Relaxed structures: Fm-3m KH(100) on Fm-3m CaF2(111)

5 cells of KH(100) on 6 of CaF2(111), with [011] along [10-1]; the film is strained by +0.3% and −3.5% in the plane and +0.4% along its normal. The learned potential PET-MAD placed the film on the substrate, for up to three pairs of terminations. DFT then relaxed up to 6 Å on each side of the interface, with the rest of the substrate held and the rest of the film rigid, and the same atoms of each slab alone.

The interface (36 Ca, 72 F, 35 H and 35 K atoms), relaxed in r2SCAN+rVV10:
178
Lattice="3.8374 0 0 0 19.9395 0 0 0 50.4" pbc="T T F"
F 0.004 0.002 6.751
F 1.923 3.325 6.751
F 0.004 6.649 6.751
F 1.923 9.972 6.751
F 0.004 13.295 6.751
F 1.923 16.618 6.751
Ca 1.921 1.106 7.561
Ca 0.002 4.429 7.561
Ca 1.921 7.752 7.561
Ca 0.002 11.076 7.561
Ca 1.921 14.399 7.561
Ca 0.002 17.722 7.561
F 0.004 2.216 8.351
F 1.923 5.539 8.351
F 0.004 8.862 8.351
F 1.923 12.185 8.351
F 0.004 15.509 8.351
F 1.923 18.832 8.351
F 1.919 1.107 9.893
F 0 4.431 9.893
F 1.919 7.754 9.893
F 0 11.077 9.893
F 1.919 14.4 9.893
F 0 17.724 9.893
Ca 3.834 2.215 10.677
Ca 1.915 5.538 10.677
Ca 3.834 8.861 10.677
Ca 1.915 12.185 10.677
Ca 3.834 15.508 10.677
Ca 1.915 18.831 10.677
F 0 -0.002 11.466
F 1.919 3.322 11.466
F 0 6.645 11.466
F 1.919 9.968 11.466
F 0 13.291 11.466
F 1.919 16.615 11.466
F 0 2.216 13.037
F 1.919 5.539 13.037
F 0 8.862 13.037
F 1.919 12.185 13.037
F 0 15.508 13.037
F 1.919 18.832 13.037
Ca 0 0 13.82
Ca 1.919 3.323 13.82
Ca 0 6.646 13.82
Ca 1.919 9.97 13.82
Ca 0 13.293 13.82
Ca 1.919 16.616 13.82
F 1.919 1.108 14.603
F 0 4.431 14.603
F 1.919 7.754 14.603
F 0 11.077 14.603
F 1.919 14.401 14.603
F 0 17.724 14.603
F 0 0 16.17
F 1.919 3.323 16.17
F 0 6.646 16.17
F 1.919 9.97 16.17
F 0 13.293 16.17
F 1.919 16.616 16.17
Ca 1.919 1.108 16.953
Ca 0 4.431 16.953
Ca 1.919 7.754 16.953
Ca 0 11.077 16.953
Ca 1.919 14.401 16.953
Ca 0 17.724 16.953
F 0 2.216 17.736
F 1.919 5.539 17.736
F 0 8.862 17.736
F 1.919 12.185 17.736
F 0 15.508 17.736
F 1.919 18.832 17.736
F 1.919 1.128 19.309
F 3.837 4.441 19.337
F 1.917 7.744 19.335
F 0.002 11.057 19.307
F 1.921 14.39 19.283
F 3.836 17.739 19.282
Ca 0.002 15.501 20.03
Ca 1.915 18.843 20.049
Ca 0.002 2.23 20.108
Ca 1.914 5.547 20.146
Ca 0.002 8.86 20.139
Ca 1.921 12.165 20.077
F 0.005 13.291 20.828
F 1.919 16.621 20.794
F 3.834 0 20.859
F 1.923 3.319 20.936
F 1.92 9.969 20.915
F 3.832 6.652 20.96
F 3.832 15.524 22.322
F 1.936 12.221 22.4
F 1.917 18.803 22.371
F 0.002 2.163 22.473
F 1.917 5.527 22.524
F 3.83 8.913 22.511
Ca 3.808 13.361 23.145
Ca 1.944 16.609 23.093
Ca 3.805 19.867 23.179
Ca 1.963 3.259 23.298
Ca 3.78 6.651 23.333
Ca 1.97 10.045 23.304
F 1.858 14.464 23.918
F 1.862 0.969 24.037
F 0.087 11.244 24.037
F 0.053 17.63 23.954
F 0.061 4.38 24.076
F 1.841 7.83 24.077
H 2.913 6.395 26.544
H 2.706 10.28 26.545
H 2.804 2.529 26.617
K 0.924 8.345 26.636
K 0.933 12.317 26.607
K 0.863 16.402 26.617
K 0.98 0.518 26.679
K 0.874 4.456 26.684
H 2.939 14.324 26.729
H 2.796 18.45 26.734
H 0.92 0.474 29.521
K 2.84 2.44 29.536
H 0.916 4.44 29.525
K 2.836 6.413 29.53
H 0.914 8.382 29.503
K 2.83 10.381 29.509
H 0.911 12.341 29.497
K 2.826 14.373 29.497
H 0.913 16.382 29.505
K 2.838 18.38 29.511
K 0.913 0.43 32.338
H 2.831 2.424 32.338
K 0.913 4.418 32.338
H 2.831 6.412 32.338
K 0.913 8.406 32.338
H 2.831 10.4 32.338
K 0.913 12.394 32.338
H 2.831 14.388 32.338
K 0.913 16.381 32.338
H 2.831 18.375 32.338
H 0.913 0.43 35.162
K 2.831 2.424 35.162
H 0.913 4.418 35.162
K 2.831 6.412 35.162
H 0.913 8.406 35.162
K 2.831 10.4 35.162
H 0.913 12.394 35.162
K 2.831 14.388 35.162
H 0.913 16.381 35.162
K 2.831 18.375 35.162
K 0.913 0.43 37.986
H 2.831 2.424 37.986
K 0.913 4.418 37.986
H 2.831 6.412 37.986
K 0.913 8.406 37.986
H 2.831 10.4 37.986
K 0.913 12.394 37.986
H 2.831 14.388 37.986
K 0.913 16.381 37.986
H 2.831 18.375 37.986
H 0.915 0.436 40.795
K 2.837 2.429 40.792
H 0.915 4.424 40.795
K 2.837 6.417 40.792
H 0.915 8.412 40.795
K 2.837 10.405 40.792
H 0.915 12.399 40.795
K 2.837 14.393 40.792
H 0.915 16.387 40.795
K 2.837 18.381 40.792
K 0.912 0.431 43.623
H 2.824 2.425 43.574
K 0.912 4.419 43.623
H 2.824 6.413 43.574
K 0.912 8.406 43.623
H 2.824 10.4 43.574
K 0.912 12.394 43.623
H 2.824 14.388 43.574
K 0.912 16.382 43.623
H 2.824 18.376 43.574

The strained slab of Fm-3m KH(100) alone (35 H and 35 K atoms), relaxed in r2SCAN+rVV10:
70
Lattice="3.8374 0 0 0 19.9395 0 0 0 30.24" pbc="T T F"
K 0.898 0.443 6.664
H 2.81 2.432 6.716
K 0.9 4.423 6.662
H 2.812 6.414 6.712
K 0.906 8.405 6.665
H 2.817 10.402 6.721
K 0.901 12.404 6.673
H 2.818 14.394 6.719
K 0.907 16.388 6.67
H 2.803 18.386 6.719
H 0.884 0.436 9.492
K 2.811 2.425 9.493
H 0.889 4.421 9.489
K 2.816 6.414 9.491
H 0.893 8.403 9.49
K 2.811 10.398 9.496
H 0.89 12.392 9.494
K 2.814 14.385 9.499
H 0.886 16.383 9.492
K 2.808 18.377 9.494
K 0.915 0.429 12.293
H 2.833 2.424 12.293
K 0.915 4.417 12.293
H 2.833 6.411 12.293
K 0.915 8.405 12.293
H 2.833 10.399 12.293
K 0.915 12.393 12.293
H 2.833 14.387 12.293
K 0.915 16.381 12.293
H 2.833 18.375 12.293
H 0.915 0.429 15.117
K 2.833 2.424 15.117
H 0.915 4.417 15.117
K 2.833 6.411 15.117
H 0.915 8.405 15.117
K 2.833 10.399 15.117
H 0.915 12.393 15.117
K 2.833 14.387 15.117
H 0.915 16.381 15.117
K 2.833 18.375 15.117
K 0.915 0.429 17.94
H 2.833 2.424 17.94
K 0.915 4.417 17.94
H 2.833 6.411 17.94
K 0.915 8.405 17.94
H 2.833 10.399 17.94
K 0.915 12.393 17.94
H 2.833 14.387 17.94
K 0.915 16.381 17.94
H 2.833 18.375 17.94
H 0.917 0.435 20.749
K 2.84 2.429 20.747
H 0.917 4.423 20.749
K 2.84 6.417 20.747
H 0.917 8.411 20.749
K 2.84 10.405 20.747
H 0.917 12.399 20.749
K 2.84 14.393 20.747
H 0.917 16.387 20.749
K 2.84 18.38 20.747
H 2.826 2.424 23.528
H 2.826 6.412 23.528
H 2.826 10.4 23.528
H 2.826 14.388 23.528
H 2.826 18.376 23.528
K 0.914 0.43 23.578
K 0.914 4.418 23.578
K 0.914 8.406 23.578
K 0.914 12.394 23.578
K 0.914 16.382 23.578
